Relaxed structures from a DFT study of these cases:
- an O vacancy with 2 N in place of 2 O beside it near the interface of amorphous Al2O3 on amorphous InGaZn4O7
- an O vacancy near the interface of amorphous Al2O3 on amorphous InGaZn4O7

They can include metastable forms and reference structures, such as a clean host or a free molecule. Learned potentials proposed many of the starting structures, and made any amorphous part.

A periodic cell (Al52Ga11In11N2O152Zn44, charge -2), relaxed in r2SCAN:
272
Lattice="11 0 0 0 11 0 0 0 25.5228" pbc="T T T"
Al 3.656 1.339 0.032
Zn 3.585 4.383 0.032
O 5.538 3.889 0.142
Zn 0.592 1.331 0.224
O 8.595 7.733 0.158
Al 10.722 4.555 0.312
Zn 2.249 6.983 0.407
Zn 10.544 7.886 0.424
Zn 5.114 8.616 0.361
Ga 6.673 0.485 0.51
O 7.046 9.714 0.567
In 7.592 5.786 0.663
O 3.232 8.842 0.778
Zn 8.629 2.298 1.442
O 3.003 5.583 1.428
O 6.018 7.18 1.407
O 3.962 1.855 1.69
O 10.424 1.521 1.806
O 6.881 1.346 2.12
O 7.737 3.97 2.05
O 10.874 4.441 2.092
O 0.877 7.586 2.06
In 7.751 8.426 2.13
In 5.688 3.172 2.289
Zn 4.478 6.492 2.389
O 8.695 6.562 2.539
Zn 1.352 5.661 2.581
Zn 2.364 8.883 2.638
Zn 10.705 10.88 2.821
Ga 3.043 0.935 3.046
O 9.533 9.327 2.989
O 1.666 10.661 3.01
Zn 0.301 2.771 3.163
O 4.862 4.848 3.341
Zn 10.488 7.64 3.518
O 3.786 7.878 3.622
In 8.877 4.805 3.672
O 6.947 9.55 3.671
Zn 6.338 0.583 3.845
O 2.136 2.414 3.772
O 4.412 10.946 3.784
O 5.461 2.447 4.42
Zn 5.222 8.972 4.446
O 1.891 5.455 4.465
Ga 8.646 9.978 4.649
O 10.133 3.337 4.688
In 3.367 3.84 4.678
O 10.263 0.148 4.804
O 0.927 8.376 4.816
Zn 5.705 5.758 4.858
O 9.887 6.335 5.069
Zn 2.588 7.265 5.081
Zn 1.029 10.34 5.223
O 7.517 5.008 5.322
O 7.647 0.394 5.399
Zn 4.349 0.633 5.64
O 6.325 7.397 5.592
In 0.292 4.824 5.785
Zn 9.399 1.596 5.896
O 8.882 8.652 5.921
Ga 8.092 6.866 6.007
O 2.48 0.338 6.114
O 4.617 4.647 6.1
In 6.425 3.241 6.194
O 4.967 9.77 6.226
In 10.768 7.993 6.581
O 1.788 3.607 6.691
O 3.24 7.698 6.849
Zn 6.622 10.716 6.939
Zn 1.484 1.673 6.987
O 5.433 1.427 7.101
O 8.169 2.465 7.172
Zn 5.36 8.119 7.244
Zn 2.928 9.646 7.248
O 0.825 9.582 7.355
O 0.464 6.204 7.513
O 10.678 1.504 7.595
O 8.544 6.816 7.87
Zn 4.571 5.066 7.977
Zn 2.26 6.843 8.237
O 6.131 3.969 8.266
O 6.714 9.472 8.441
Zn 4.158 1.216 8.547
Zn 9.642 2.869 8.548
Ga 1.837 3.869 8.546
O 5.495 6.704 8.551
Zn 10.956 10.807 8.552
Zn 6.9 2.249 8.751
Zn 7.178 5.563 8.855
O 3.789 10.322 8.883
O 2.536 2.19 8.952
Zn 10.091 5.724 8.951
O 3.004 5.162 9.137
O 8.679 4.419 9.386
In 8.249 8.387 9.439
O 0.296 4.019 9.514
O 9.506 10.094 9.701
O 2.033 7.829 9.841
O 5.617 1.292 9.953
Zn 5.618 10.185 9.995
O 8.454 1.972 10.134
O 1.07 0.031 10.185
Zn 5.328 7.29 10.345
O 10.071 7.082 10.416
In 2.726 9.644 10.576
O 7.309 6.897 10.693
Ga 8.466 0.265 10.77
In 2.005 1.77 10.978
Ga 0.777 7.314 11.036
Ga 8.288 3.63 11.086
Zn 3.287 5.053 11.128
O 4.625 8.875 11.19
O 7.236 9.996 11.195
Ga 5.316 2.361 11.415
O 6.472 3.805 11.37
Zn 0.174 4.368 11.526
Zn 10.837 10.289 11.465
O 3.641 3.177 11.664
O 3.164 0.263 11.843
O 4.654 6.172 11.879
O 9.375 4.743 12.04
O 1.528 5.806 11.954
Zn 8.804 6.645 12.058
O 0.771 8.788 12.115
O 0.506 2.57 12.198
O 9.478 0.314 12.323
Zn 6.307 5.447 12.376
O 5.514 1.305 12.947
Zn 4.707 7.927 12.941
Zn 7.598 9.565 13.027
O 8.159 2.581 13.25
Ga 9.925 1.935 13.297
Al 3.946 0.509 13.367
O 8.862 8.105 13.51
Al 1.972 6.144 13.74
O 7.517 5.804 13.768
O 2.993 7.579 13.789
Zn 10.779 8.459 13.803
Zn 4.135 3.287 13.969
Zn 1.392 2.569 14.105
O 6.255 8.375 14.093
O 2.58 4.519 14.184
O 3.064 1.671 14.276
O 4.163 10.01 14.286
O 0.061 1.087 14.404
Ga 6.833 1.814 14.378
O 10.406 3.632 14.425
O 0.407 6.696 14.379
Zn 8.548 4.263 14.477
O 7.106 10.778 14.586
O 1.146 9.566 14.79
Al 7.612 7.283 14.851
Al 2.792 8.953 14.877
N 5.561 2.98 15.283
Al 5.699 9.761 15.258
Al 0.275 10.88 15.585
O 8.082 1.657 15.902
Al 6.145 4.774 16.012
O 9.645 10.126 15.968
Al 10.8 3.778 16.104
Al 2.778 4.529 16.064
O 4.429 5.226 16.088
O 6.536 6.566 16.105
Al 0.487 6.7 16.144
Al 8.079 10.949 16.135
O 1.528 3.235 16.167
O 2.147 6.183 16.203
O 9.019 7.378 16.235
N 7.92 4.33 16.44
O 5.379 0.158 16.538
O 3.311 8.667 16.502
O 6.591 9.026 16.649
Al 5.038 1.889 16.817
O 10.568 5.383 16.79
O 0.947 0.498 17.008
O 0.466 8.205 17.117
Al 9.771 8.749 17.078
O 10.117 2.772 17.288
Al 8.216 2.69 17.361
Al 8.838 5.633 17.382
Al 1.666 1.978 17.456
Al 3.583 6.253 17.488
O 3.431 1.629 17.721
Al 6.432 7.462 17.693
Al 2.12 8.712 17.788
O 3.055 4.565 17.933
O 7.741 10.929 17.882
O 6.237 2.594 17.991
Al 6.084 10.271 17.992
O 5.112 6.437 18.395
O 7.796 6.611 18.514
O 2.612 7.247 18.616
O 9.564 9.419 18.702
O 2.364 10.114 18.81
O 8.82 1.939 19.048
O 1.22 2.83 18.953
O 9.268 4.607 19.006
O 5.827 8.798 18.967
Al 10.283 3.076 19.089
Al 8.977 0.164 19.233
Al 3.436 0.509 19.169
O 5.194 0.247 19.312
Al 2.553 4.079 19.525
Al 5.847 3.077 19.626
O 6.537 4.668 20.038
O 1.199 5.295 20.018
O 4.032 3.012 20.076
Al 8.251 5.62 20.05
Al 5.281 5.903 20.064
O 0.839 8.436 20.117
Al 10.112 8.526 20.089
O 10.749 0.271 20.246
Al 2.098 6.963 20.297
O 9.403 7.012 20.425
Al 1.296 10.185 20.364
Al 5.046 8.634 20.542
O 3.653 5.533 20.608
O 7.838 10.786 20.581
O 2.543 0.475 20.747
Al 6.195 0.343 20.867
O 10.579 3.051 20.924
O 3.348 8.329 20.985
O 6.058 2.083 21.093
O 5.908 7.169 21.148
Al 0.596 4.409 21.395
Al 10.808 1.445 21.648
O 5.364 9.971 21.625
O 9.616 9.196 21.66
Al 4.426 2.592 21.807
O 2.206 3.784 21.981
O 8.425 5.543 21.966
O 1.884 6.619 22.109
Al 9.082 7.275 22.159
Al 8.48 10.482 22.238
O 1.04 10.072 22.328
Al 2.432 0.324 22.539
O 9.305 1.133 22.53
Al 3.333 5.308 22.471
O 4.073 1.125 22.725
Al 3.024 8.049 22.744
O 4.773 4.059 22.776
O 1.147 1.617 22.889
O 10.815 4.827 22.939
O 6.892 0.321 22.977
O 7.691 7.938 22.975
O 4.269 6.803 23.125
Al 6.032 7.21 23.051
O 10.495 7.479 23.244
Al 8.98 4.589 23.31
Al 10.684 9.299 23.342
O 7.59 3.372 23.374
Al 5.128 10.546 23.368
O 3.322 9.836 23.472
Al 7.954 1.659 23.55
Al 0.875 6.34 23.644
Al 1.705 3.245 23.729
O 9.019 9.938 23.898
Al 6.077 4.21 23.988
O 2.328 5.063 24.051
O 5.806 8.85 24.074
O 6.598 5.868 24.166
O 2.002 7.84 24.215
Al 7.753 8.872 24.547
O 3.089 2.718 24.707
Al 2.167 9.564 24.992
O 5.083 0.394 25.07
O 0.45 3.143 25.061
O 9.11 4.72 25.095
O 0.349 9.509 25.053
O 8.034 1.476 25.275
O 0.383 6.127 25.398
O 2.208 0.319 25.468

A periodic cell (Al52Ga11In11N2O152Zn44, charge +4, net moment 2 μB), relaxed in r2SCAN:
272
Lattice="11 0 0 0 11 0 0 0 25.5228" pbc="T T T"
O 2.274 0.356 0.097
Al 3.716 1.375 0.127
Zn 3.685 4.437 0.111
O 5.65 3.972 0.211
O 8.622 7.752 0.194
Zn 0.64 1.357 0.27
Al 10.779 4.603 0.398
Zn 2.303 7.011 0.424
Zn 5.152 8.664 0.402
Ga 6.719 0.508 0.543
Zn 10.573 7.94 0.462
O 7.044 9.73 0.607
In 7.602 5.797 0.706
O 3.273 8.865 0.812
O 6.063 7.2 1.437
Zn 8.681 2.333 1.451
O 3.042 5.623 1.477
O 4.009 1.918 1.779
O 10.472 1.571 1.864
O 7.808 3.982 2.127
O 0.916 7.63 2.09
In 7.781 8.439 2.148
O 6.929 1.369 2.155
O 10.912 4.493 2.187
In 5.767 3.193 2.316
Zn 4.524 6.529 2.401
Zn 1.401 5.727 2.61
O 8.758 6.605 2.613
Zn 2.404 8.906 2.651
Zn 10.718 10.902 2.82
O 9.559 9.355 2.995
Ga 3.071 0.948 3.078
O 1.688 10.678 3.072
Zn 0.361 2.8 3.195
O 4.933 4.876 3.343
Zn 10.498 7.653 3.506
O 3.812 7.885 3.644
In 8.961 4.825 3.701
O 6.968 9.541 3.694
Zn 6.351 0.563 3.833
O 4.437 10.95 3.801
O 2.167 2.402 3.888
O 5.443 2.468 4.447
Zn 5.242 8.976 4.445
O 1.966 5.441 4.48
In 3.471 3.852 4.62
Ga 8.672 9.971 4.647
O 10.299 0.142 4.824
O 10.216 3.362 4.752
O 0.956 8.343 4.823
Zn 5.748 5.781 4.864
O 9.952 6.316 5.117
Zn 2.638 7.266 5.094
Zn 1.085 10.295 5.146
O 7.562 5.019 5.333
O 7.657 0.384 5.385
O 6.362 7.402 5.611
Zn 4.348 0.611 5.652
In 0.384 4.848 5.784
Zn 9.379 1.565 5.863
O 8.924 8.636 5.908
Ga 8.129 6.864 5.987
O 2.479 0.301 6.128
O 4.639 4.665 6.105
In 6.429 3.263 6.183
O 4.928 9.748 6.23
In 10.8 7.969 6.573
Zn 1.401 1.71 6.669
O 1.794 3.594 6.737
O 3.26 7.647 6.875
Zn 6.602 10.694 6.88
O 5.418 1.413 7.124
O 8.154 2.436 7.127
Zn 5.329 8.084 7.22
Zn 2.93 9.604 7.279
O 0.883 9.482 7.414
O 10.71 1.494 7.526
O 0.519 6.18 7.505
O 8.603 6.822 7.853
Zn 4.58 5.038 7.994
O 6.147 3.943 8.272
Zn 2.304 6.784 8.268
Zn 9.653 2.832 8.445
O 6.661 9.483 8.389
Zn 4.125 1.157 8.55
Zn 0.043 10.824 8.465
Ga 1.882 3.767 8.588
O 5.524 6.689 8.552
Zn 6.838 2.159 8.662
Zn 7.198 5.554 8.767
Zn 10.167 5.71 8.93
O 3.773 10.273 8.94
O 2.625 2.183 9.13
O 8.719 4.407 9.236
O 3.038 5.074 9.183
In 8.154 8.373 9.305
O 0.305 3.956 9.484
O 9.509 9.999 9.553
O 2.258 7.655 9.944
O 5.62 1.263 9.965
O 8.496 1.9 10.021
Zn 5.576 10.155 9.972
O 1.063 10.948 10.155
Zn 5.29 7.282 10.327
O 10.301 6.977 10.436
Ga 8.468 0.185 10.608
O 7.373 6.859 10.622
In 2.726 9.569 10.639
Ga 8.278 3.584 10.848
In 1.962 1.648 11.022
Ga 0.989 7.146 11.13
O 7.227 9.959 11.095
Zn 3.362 4.981 11.177
Zn 10.768 9.936 11.177
O 4.66 8.854 11.26
Ga 5.346 2.297 11.439
O 6.54 3.725 11.437
Zn 0.229 4.289 11.442
O 3.689 3.102 11.875
O 9.386 4.633 11.87
O 4.752 6.118 11.876
Zn 8.947 6.676 11.854
O 3.058 0.186 11.986
O 1.605 5.619 12.073
O 0.948 8.743 12.056
O 9.485 0.035 12.186
O 0.448 2.483 12.201
Zn 6.46 5.488 12.283
Zn 7.656 9.616 12.925
O 5.498 1.184 12.958
Zn 4.734 7.839 12.967
Ga 9.939 1.581 13.076
O 8.255 2.387 13.214
O 9.022 8.207 13.259
Al 3.977 0.295 13.422
O 7.767 5.841 13.64
Zn 8.849 4.271 13.749
Zn 10.936 8.526 13.722
O 3.028 7.397 13.838
Zn 4.061 3.161 13.903
Al 1.931 6.005 13.941
O 6.441 8.256 14.126
Zn 1.176 2.737 14.179
Ga 6.834 1.729 14.328
O 2.486 4.27 14.326
O 0.316 6.706 14.286
O 4.255 9.751 14.295
O 0.063 1.121 14.407
O 10.495 3.867 14.509
Al 8.016 7.364 14.563
O 7.107 10.714 14.603
O 3.187 1.275 14.685
Al 2.85 8.754 14.939
O 1.274 9.574 14.871
N 5.393 2.64 15.303
Al 5.816 9.562 15.275
Al 0.313 10.89 15.586
O 8.078 1.699 15.834
O 9.233 7.515 15.94
O 9.659 10.178 15.929
O 1.965 6.123 16.028
O 6.798 6.489 16.049
Al 4.245 1.308 16.135
O 4.342 5.112 16.145
Al 0.26 6.783 16.063
Al 8.12 10.977 16.068
Al 10.563 3.914 16.205
Al 2.586 4.483 16.211
N 7.037 5.281 16.217
O 1.239 3.23 16.355
Al 5.64 3.987 16.498
O 5.184 10.864 16.52
O 3.335 8.307 16.582
O 6.758 8.973 16.757
O 9.015 3.677 17.038
O 10.569 5.5 17.025
Al 9.78 8.801 17.03
O 0.624 0.584 17.109
O 0.458 8.248 17.119
Al 3.551 6.392 17.416
Al 8.019 2.252 17.527
O 3.252 1.54 17.641
Al 1.501 1.954 17.576
O 7.67 0.248 17.824
O 6.383 3.065 17.95
Al 9.031 5.277 17.866
Al 6.549 7.562 17.936
Al 2.075 8.639 17.855
O 2.942 4.659 17.975
Al 6.081 10.345 18.022
O 5.146 6.507 18.35
O 7.882 6.475 18.476
O 2.547 7.184 18.677
O 9.453 9.418 18.671
O 2.37 10.109 18.763
O 9.19 1.883 18.859
O 1.066 2.885 18.998
O 5.915 8.884 19.06
Al 3.443 0.503 19.17
Al 9.133 0.145 19.3
O 5.213 0.354 19.288
Al 10.34 3.062 19.524
O 9.314 4.535 19.468
Al 5.796 3.223 19.646
Al 2.54 4.197 19.6
O 4 3.083 20.037
O 6.499 4.79 20.137
Al 5.226 6.007 20.086
O 0.799 8.454 20.124
Al 10.06 8.552 20.102
O 10.772 0.256 20.241
O 1.146 5.266 20.161
Al 8.187 5.638 20.328
Al 2.064 6.968 20.375
Al 1.303 10.189 20.367
O 9.264 7.09 20.474
O 3.619 5.584 20.624
Al 5.046 8.714 20.618
O 7.874 10.924 20.559
O 2.542 0.49 20.734
Al 6.217 0.453 20.917
O 6.06 2.199 21.047
O 3.329 8.396 21.015
O 10.707 2.928 21.226
O 5.907 7.237 21.161
Al 0.674 4.372 21.59
O 5.373 10.067 21.636
O 9.592 9.244 21.669
Al 4.394 2.692 21.825
Al 10.955 1.243 21.866
O 2.322 3.78 22.077
O 8.464 5.612 22.13
O 1.909 6.655 22.174
Al 9.098 7.361 22.242
O 0.928 10.29 22.324
Al 8.46 10.509 22.265
Al 2.507 0.378 22.562
O 9.361 1.095 22.599
Al 3.38 5.357 22.561
O 4.13 1.184 22.696
O 4.833 4.132 22.797
Al 3.048 8.093 22.796
O 6.907 0.407 22.947
O 7.682 8.01 23.006
O 1.281 1.642 23.067
O 10.857 4.888 23.054
O 4.296 6.861 23.149
Al 6.048 7.262 23.11
O 10.531 7.568 23.284
O 7.656 3.404 23.421
Al 9.043 4.618 23.433
Al 10.675 9.386 23.415
Al 5.154 10.62 23.4
O 3.296 9.916 23.481
Al 8.017 1.688 23.593
Al 0.893 6.405 23.711
Al 1.819 3.271 23.87
O 9.005 9.969 23.937
Al 6.136 4.252 24.019
O 2.389 5.112 24.129
O 5.795 8.918 24.094
O 6.623 5.921 24.21
O 2.018 7.912 24.256
Al 7.762 8.899 24.6
O 3.232 2.768 24.784
O 5.128 0.452 25.099
O 0.374 9.602 25.098
Al 2.195 9.628 25.061
O 0.549 3.196 25.177
O 9.151 4.721 25.209
O 8.086 1.484 25.313
O 0.413 6.181 25.458

A periodic cell (Al52Ga11In11N2O152Zn44, charge +2), relaxed in r2SCAN:
272
Lattice="11 0 0 0 11 0 0 0 25.5228" pbc="T T T"
O 2.261 0.335 0.065
Al 3.701 1.361 0.088
Zn 3.64 4.411 0.053
Zn 0.629 1.336 0.245
O 5.606 3.94 0.172
O 8.618 7.738 0.183
Al 10.77 4.57 0.348
Zn 2.305 6.997 0.413
Zn 10.581 7.911 0.413
Zn 5.154 8.645 0.382
Ga 6.718 0.508 0.527
O 7.064 9.732 0.596
In 7.609 5.802 0.667
O 3.278 8.853 0.813
Zn 8.675 2.332 1.435
O 6.067 7.193 1.436
O 3.04 5.601 1.455
O 4.007 1.897 1.744
O 10.469 1.563 1.848
O 6.926 1.374 2.14
O 7.801 4.001 2.093
O 10.914 4.468 2.138
O 0.914 7.616 2.087
In 7.786 8.444 2.141
In 5.754 3.202 2.285
Zn 4.508 6.532 2.389
Zn 1.387 5.708 2.589
O 8.777 6.617 2.611
Zn 2.394 8.906 2.647
Zn 10.728 10.908 2.829
O 9.557 9.369 2.994
Ga 3.072 0.954 3.067
O 1.692 10.68 3.079
Zn 0.352 2.8 3.186
O 4.923 4.885 3.334
Zn 10.499 7.666 3.514
O 3.811 7.891 3.649
In 8.944 4.838 3.695
O 6.96 9.559 3.677
Zn 6.344 0.602 3.849
O 2.177 2.427 3.833
O 4.429 10.977 3.833
O 5.487 2.497 4.415
O 1.948 5.452 4.473
Zn 5.255 8.976 4.46
In 3.457 3.86 4.612
Ga 8.658 9.988 4.64
O 10.201 3.379 4.722
O 10.283 0.163 4.825
O 0.935 8.363 4.845
Zn 5.737 5.78 4.865
O 9.951 6.315 5.13
Zn 2.616 7.284 5.096
Zn 1.046 10.321 5.21
O 7.555 5.037 5.329
O 7.651 0.391 5.4
O 6.344 7.404 5.618
Zn 4.33 0.581 5.692
In 0.368 4.843 5.789
Zn 9.395 1.565 5.911
O 8.913 8.638 5.878
Ga 8.111 6.878 6.017
O 4.618 4.666 6.098
O 2.463 0.305 6.18
In 6.435 3.263 6.184
O 4.974 9.754 6.246
In 10.769 7.955 6.598
O 1.757 3.594 6.749
Zn 1.451 1.675 6.948
O 3.226 7.689 6.882
Zn 6.628 10.711 6.93
O 5.42 1.433 7.111
O 8.166 2.464 7.138
Zn 5.34 8.118 7.25
Zn 2.874 9.614 7.329
O 0.805 9.521 7.418
O 0.508 6.172 7.535
O 10.676 1.484 7.606
O 8.622 6.878 7.872
Zn 4.587 5.066 7.988
O 6.164 3.991 8.242
Zn 2.286 6.831 8.295
O 6.718 9.501 8.447
Zn 9.638 2.853 8.515
Zn 4.141 1.186 8.555
Ga 1.857 3.852 8.592
O 5.51 6.715 8.551
Zn 10.967 10.793 8.575
Zn 6.859 2.237 8.716
Zn 7.21 5.601 8.824
O 3.77 10.303 8.939
O 2.581 2.204 9.031
Zn 10.165 5.721 9.002
O 3.04 5.131 9.173
O 8.716 4.438 9.296
In 8.245 8.421 9.427
O 0.319 3.977 9.554
O 9.525 10.075 9.739
O 2.139 7.762 9.931
O 5.595 1.297 9.96
Zn 5.61 10.195 10
O 8.435 1.963 10.052
O 1.077 0.031 10.191
Zn 5.32 7.337 10.328
O 10.206 7.032 10.48
O 7.358 6.898 10.633
In 2.715 9.632 10.656
Ga 8.495 0.293 10.773
In 1.978 1.76 10.999
Ga 8.306 3.626 10.965
Zn 3.317 5.048 11.184
Ga 0.895 7.267 11.158
O 7.225 10.065 11.186
O 6.505 3.786 11.347
O 4.648 8.9 11.254
Ga 5.354 2.338 11.439
Zn 10.851 10.289 11.498
Zn 0.239 4.348 11.564
O 3.702 3.163 11.834
O 4.724 6.165 11.847
O 3.023 0.256 11.994
O 9.414 4.617 11.982
O 1.598 5.728 12.042
Zn 8.935 6.617 11.993
O 0.895 8.838 12.121
Zn 6.427 5.511 12.246
O 9.54 0.429 12.291
O 0.627 2.597 12.331
O 5.455 1.231 12.959
Zn 4.712 7.848 12.968
Zn 7.556 9.549 12.973
O 8.08 2.553 13.304
Al 3.956 0.342 13.421
Ga 9.919 2.004 13.359
O 8.947 8.244 13.36
O 7.725 5.94 13.544
O 2.998 7.436 13.809
Zn 10.843 8.519 13.783
Zn 4.176 3.303 13.888
Al 1.921 6.032 13.932
O 6.34 8.267 14.129
Zn 1.505 2.463 14.191
O 0.277 6.67 14.229
O 2.543 4.307 14.253
O 4.198 9.805 14.292
O 0.116 1.091 14.415
Ga 6.79 1.73 14.371
Zn 8.404 4.331 14.374
O 10.212 3.614 14.491
O 7.059 10.73 14.595
O 3.183 1.321 14.703
Al 7.891 7.317 14.708
Al 2.821 8.767 14.931
O 1.236 9.554 14.915
N 5.394 2.696 15.328
Al 5.757 9.583 15.264
Al 0.288 10.886 15.616
O 8.039 1.672 15.886
O 9.324 7.538 15.927
O 1.928 6.096 15.963
Al 0.178 6.74 16.02
O 9.652 10.182 15.976
Al 10.651 3.761 16.144
Al 2.662 4.498 16.132
O 4.419 5.141 16.101
O 6.955 6.45 16.076
Al 8.082 10.928 16.068
Al 4.283 1.372 16.159
O 1.359 3.18 16.232
N 7.497 5.026 16.239
Al 5.86 4.12 16.446
O 3.361 8.287 16.545
O 5.177 10.882 16.517
O 6.776 8.981 16.68
O 10.453 5.379 16.831
O 0.636 0.586 17.131
O 0.481 8.177 17.138
Al 9.823 8.786 17.059
O 9.489 3.223 17.325
Al 3.625 6.362 17.387
Al 1.536 1.956 17.545
Al 8.058 2.11 17.628
Al 8.837 5.197 17.638
O 3.272 1.522 17.651
Al 6.597 7.414 17.731
O 7.679 0.168 17.839
Al 2.099 8.587 17.829
O 2.967 4.64 17.906
O 6.459 3.005 17.959
Al 6.081 10.269 17.995
O 5.193 6.413 18.31
O 7.926 6.536 18.514
O 2.629 7.156 18.647
O 9.502 9.389 18.703
O 2.39 10.06 18.735
O 1.06 2.909 18.923
O 5.873 8.791 18.963
Al 3.456 0.445 19.135
O 9.001 1.79 19.15
O 5.223 0.282 19.274
Al 10.226 3.103 19.256
O 9.223 4.568 19.32
Al 9.126 0.058 19.379
Al 2.542 4.174 19.526
Al 5.844 3.202 19.623
O 4.024 3.079 20.011
O 6.511 4.768 20.134
O 1.179 5.29 20.084
Al 5.257 5.987 20.052
O 0.849 8.403 20.075
Al 10.121 8.504 20.107
Al 8.205 5.683 20.22
O 10.812 0.199 20.287
Al 2.108 6.944 20.334
Al 1.359 10.119 20.381
O 9.369 7.042 20.504
O 3.641 5.577 20.602
Al 5.064 8.688 20.554
O 7.845 10.757 20.593
O 2.576 0.449 20.702
Al 6.216 0.391 20.88
O 6.063 2.139 21.025
O 10.632 3.003 21.038
O 3.347 8.38 20.981
O 5.92 7.225 21.141
Al 0.631 4.386 21.472
O 5.366 10.026 21.623
Al 10.866 1.382 21.716
O 9.664 9.218 21.683
Al 4.412 2.65 21.779
O 2.265 3.775 22.018
O 8.428 5.598 22.087
O 1.908 6.646 22.142
Al 9.111 7.315 22.24
O 1.105 10.048 22.32
Al 8.475 10.453 22.277
Al 2.495 0.324 22.521
O 9.336 1.097 22.544
Al 3.37 5.342 22.506
O 4.109 1.164 22.684
O 4.809 4.094 22.773
Al 3.037 8.094 22.759
O 1.215 1.587 22.935
O 6.91 0.36 22.969
O 10.849 4.852 22.991
O 7.698 8.012 22.98
O 4.292 6.848 23.118
Al 6.05 7.254 23.068
O 10.527 7.514 23.308
O 7.634 3.385 23.398
Al 9.027 4.597 23.37
Al 10.726 9.334 23.369
Al 5.159 10.591 23.384
O 3.354 9.889 23.503
Al 8.001 1.669 23.564
Al 0.909 6.363 23.68
Al 1.771 3.24 23.775
O 9.046 9.948 23.935
Al 6.116 4.239 23.987
O 2.373 5.082 24.081
O 5.823 8.892 24.095
O 6.608 5.91 24.19
O 2.038 7.877 24.246
Al 7.773 8.894 24.582
O 3.158 2.734 24.743
Al 2.212 9.6 25.034
O 5.127 0.443 25.087
O 0.501 3.154 25.098
O 0.391 9.564 25.078
O 9.145 4.72 25.155
O 8.088 1.482 25.293
O 0.428 6.145 25.438
